Relaxed structures: Pnma FeB(001) on Fm-3m Cu(100)

2 cells of FeB(001) on 5 of Cu(100), with [010] along [01-3]; the film is strained by +3.0% and −3.2% in the plane and +0.1% along its normal. The learned potential PET-MAD placed the film on the substrate, for up to three pairs of terminations. DFT then relaxed up to 6 Å on each side of the interface, with the rest of the substrate held and the rest of the film rigid, and the same atoms of each slab alone.

The interface (24 B, 35 Cu and 24 Fe atoms), relaxed in r2SCAN+rVV10:
83
Lattice="2.5239 5.0479 0 -5.0479 2.5239 0 0 0 38.4" pbc="T T F"
Cu -2.524 2.523 7.481
Cu 0 2.523 7.481
Cu -2.524 5.047 7.481
Cu 0 5.047 7.481
Cu -2.524 7.57 7.481
Cu -1.263 1.261 9.199
Cu -3.787 3.784 9.199
Cu -1.263 3.784 9.199
Cu 1.261 3.784 9.199
Cu -1.263 6.308 9.199
Cu 0.001 0.001 10.976
Cu -2.523 2.525 10.976
Cu 0.001 2.525 10.976
Cu -2.523 5.049 10.976
Cu 0.001 5.049 10.976
Cu -1.262 1.262 12.73
Cu -3.786 3.786 12.73
Cu -1.262 3.786 12.73
Cu 1.262 3.786 12.73
Cu -1.262 6.31 12.73
Cu -2.526 2.532 14.511
Cu 0.005 2.53 14.491
Cu 2.517 5.04 14.512
Cu -2.522 5.061 14.523
Cu 0.004 5.053 14.501
Cu -3.814 3.813 16.237
Cu -1.273 1.271 16.279
Cu -1.201 3.775 16.27
Cu 1.24 3.83 16.342
Cu -1.258 6.294 16.288
Cu -2.509 4.964 17.914
Cu -0.022 0.141 18.015
Cu -2.514 2.498 17.956
Cu 0.018 2.616 18.214
Cu 0.041 5.086 18.456
B -1.566 4.25 19.701
B -2.861 1.759 19.829
Fe -3.651 3.744 19.854
Fe -2.392 6.266 19.895
Fe -1.033 0.875 20.682
B -1.824 2.839 20.653
Fe 0.211 3.389 20.72
B -0.574 5.34 20.659
B 0.644 1.6 21.813
Fe -3.588 2.138 21.823
B 1.897 4.137 21.827
Fe -2.32 4.66 21.797
B -0.343 0.523 22.762
Fe -1.146 2.496 22.752
B 0.92 3.038 22.759
Fe 0.117 5.017 22.759
B -2.855 1.772 23.834
Fe -3.655 3.753 23.833
B -1.593 4.297 23.829
Fe -2.399 6.276 23.836
Fe -1.063 0.876 24.795
B -1.872 2.858 24.777
Fe 0.199 3.4 24.795
B -0.611 5.382 24.777
B 0.651 1.596 25.88
Fe -3.587 2.138 25.862
B 1.913 4.12 25.88
Fe -2.325 4.662 25.862
B -0.34 0.514 26.812
Fe -1.149 2.497 26.83
B 0.922 3.038 26.812
Fe 0.113 5.021 26.83
B -2.864 1.776 27.915
Fe -3.673 3.759 27.897
B -1.602 4.3 27.915
Fe -2.411 6.283 27.897
B -1.872 2.858 28.848
B -0.611 5.382 28.848
Fe -1.063 0.876 28.866
Fe 0.199 3.4 28.866
Fe -3.587 2.138 29.933
Fe -2.325 4.662 29.933
B 0.651 1.596 29.951
B 1.913 4.12 29.951
B -0.34 0.514 30.884
Fe -1.149 2.497 30.902
B 0.922 3.038 30.884
Fe 0.113 5.021 30.902

The strained slab of Pnma FeB(001) alone (24 B and 24 Fe atoms), relaxed in r2SCAN+rVV10:
48
Lattice="2.5239 5.0479 0 -5.0479 2.5239 0 0 0 25.6" pbc="T T F"
B -2.875 1.79 7.274
Fe -3.605 3.732 7.323
B -1.613 4.314 7.274
Fe -2.343 6.256 7.323
B -1.756 2.808 7.94
B -0.494 5.331 7.94
Fe -1.052 0.878 8.226
Fe 0.21 3.402 8.226
B 0.653 1.603 9.287
Fe -3.58 2.142 9.278
B 1.915 4.127 9.287
Fe -2.318 4.666 9.278
B -0.322 0.513 10.244
Fe -1.142 2.501 10.232
B 0.94 3.037 10.244
Fe 0.12 5.024 10.232
B -2.85 1.777 11.304
Fe -3.647 3.753 11.305
B -1.588 4.301 11.304
Fe -2.385 6.277 11.305
B -1.862 2.861 12.248
B -0.6 5.385 12.248
Fe -1.053 0.878 12.267
Fe 0.209 3.402 12.267
Fe -3.577 2.14 13.334
Fe -2.315 4.664 13.334
B 0.662 1.599 13.352
B 1.924 4.123 13.352
B -0.33 0.517 14.284
Fe -1.139 2.499 14.302
B 0.932 3.041 14.284
Fe 0.123 5.023 14.302
B -2.853 1.779 15.387
Fe -3.663 3.761 15.369
B -1.591 4.303 15.387
Fe -2.401 6.285 15.369
Fe -1.053 0.878 16.338
B -1.862 2.861 16.32
Fe 0.209 3.402 16.338
B -0.6 5.385 16.32
B 0.662 1.599 17.423
Fe -3.577 2.14 17.405
B 1.924 4.123 17.423
Fe -2.315 4.664 17.405
B -0.33 0.517 18.356
Fe -1.139 2.499 18.374
B 0.932 3.041 18.356
Fe 0.123 5.023 18.374

The interface (24 B, 35 Cu and 24 Fe atoms), relaxed in r2SCAN+rVV10:
83
Lattice="2.5239 5.0479 0 -5.0479 2.5239 0 0 0 38.4" pbc="T T F"
Cu -2.524 2.523 7.496
Cu 0 2.523 7.496
Cu -2.524 5.047 7.496
Cu 0 5.047 7.496
Cu -2.524 7.57 7.496
Cu -1.263 1.261 9.214
Cu -3.787 3.784 9.214
Cu -1.263 3.784 9.214
Cu 1.261 3.784 9.214
Cu -1.263 6.308 9.214
Cu 0.001 0.001 10.991
Cu -2.523 2.525 10.991
Cu 0.001 2.525 10.991
Cu -2.523 5.049 10.991
Cu 0.001 5.049 10.991
Cu -1.262 1.262 12.745
Cu -3.786 3.786 12.745
Cu -1.262 3.786 12.745
Cu 1.262 3.786 12.745
Cu -1.262 6.31 12.745
Cu -0.007 0.025 14.507
Cu -2.529 2.516 14.493
Cu 0.01 5.024 14.524
Cu -2.567 5.061 14.493
Cu 0.001 2.512 14.593
Cu -1.393 3.824 16.189
Cu -1.262 6.347 16.205
Cu -1.287 1.176 16.345
Cu 1.371 3.808 16.347
Cu -3.826 3.729 16.417
Cu -0.074 2.736 17.795
Cu -2.42 2.379 18.125
Cu -0.698 5.102 18.114
Cu -2.281 7.173 18.399
Cu -3.054 4.616 18.712
B -1.25 3.538 19.509
B 0.06 6.057 19.738
Fe -0.525 1.566 19.794
Fe 0.766 4.098 19.794
Fe -2.934 2.801 20.684
B -3.778 4.8 20.718
Fe -1.648 5.341 20.685
B -2.505 7.315 20.677
B 0.3 1.179 21.68
Fe -0.574 3.197 21.667
B 1.567 3.708 21.684
Fe 0.725 5.704 21.719
B -2.246 2.454 22.749
Fe -3.031 4.427 22.725
B -0.98 4.984 22.748
Fe -1.778 6.957 22.724
Fe -0.449 1.561 23.691
B -1.259 3.541 23.712
Fe 0.812 4.08 23.691
B 0.003 6.065 23.723
Fe -2.982 2.825 24.756
B -3.792 4.808 24.774
Fe -1.72 5.349 24.756
B -2.53 7.332 24.774
B 0.265 1.202 25.707
Fe -0.544 3.184 25.725
B 1.527 3.726 25.707
Fe 0.718 5.708 25.725
B -2.259 2.464 26.81
Fe -3.068 4.446 26.792
B -0.997 4.988 26.81
Fe -1.806 6.97 26.792
B -1.268 3.546 27.742
B -0.006 6.07 27.742
Fe -0.458 1.564 27.761
Fe 0.804 4.087 27.761
Fe -2.982 2.825 28.827
B -3.792 4.808 28.846
Fe -1.72 5.349 28.827
B -2.53 7.332 28.846
B 0.265 1.202 29.778
Fe -0.544 3.184 29.796
B 1.527 3.726 29.778
Fe 0.718 5.708 29.796
B -2.259 2.464 30.881
Fe -3.068 4.446 30.863
B -0.997 4.988 30.881
Fe -1.806 6.97 30.863

The strained slab of Pnma FeB(001) alone (24 B and 24 Fe atoms), relaxed in r2SCAN+rVV10:
48
Lattice="2.5239 5.0479 0 -5.0479 2.5239 0 0 0 25.6" pbc="T T F"
Fe -0.627 1.645 7.295
B -1.265 3.541 7.318
Fe 0.635 4.169 7.295
B -0.002 6.065 7.318
Fe -2.944 2.804 8.242
B -3.808 4.813 8.199
Fe -1.682 5.328 8.242
B -2.546 7.337 8.199
B 0.304 1.18 9.195
B 1.566 3.704 9.195
Fe -0.521 3.17 9.263
Fe 0.741 5.694 9.263
B -2.237 2.45 10.319
Fe -3.046 4.432 10.266
B -0.975 4.974 10.319
Fe -1.784 6.956 10.266
Fe -0.434 1.549 11.251
B -1.259 3.539 11.277
Fe 0.828 4.073 11.251
B 0.003 6.063 11.277
Fe -2.988 2.826 12.316
B -3.798 4.808 12.334
Fe -1.726 5.35 12.316
B -2.536 7.332 12.334
B 0.259 1.202 13.266
Fe -0.551 3.185 13.284
B 1.521 3.726 13.266
Fe 0.712 5.709 13.284
B -2.265 2.464 14.369
Fe -3.074 4.447 14.351
B -1.003 4.988 14.369
Fe -1.812 6.971 14.351
Fe -0.464 1.564 15.32
B -1.274 3.546 15.302
Fe 0.798 4.088 15.32
B -0.012 6.07 15.302
Fe -2.988 2.826 16.387
B -3.798 4.808 16.405
Fe -1.726 5.35 16.387
B -2.536 7.332 16.405
B 0.259 1.202 17.338
B 1.521 3.726 17.338
Fe -0.551 3.185 17.356
Fe 0.712 5.709 17.356
B -2.265 2.464 18.441
Fe -3.074 4.447 18.423
B -1.003 4.988 18.441
Fe -1.812 6.971 18.423
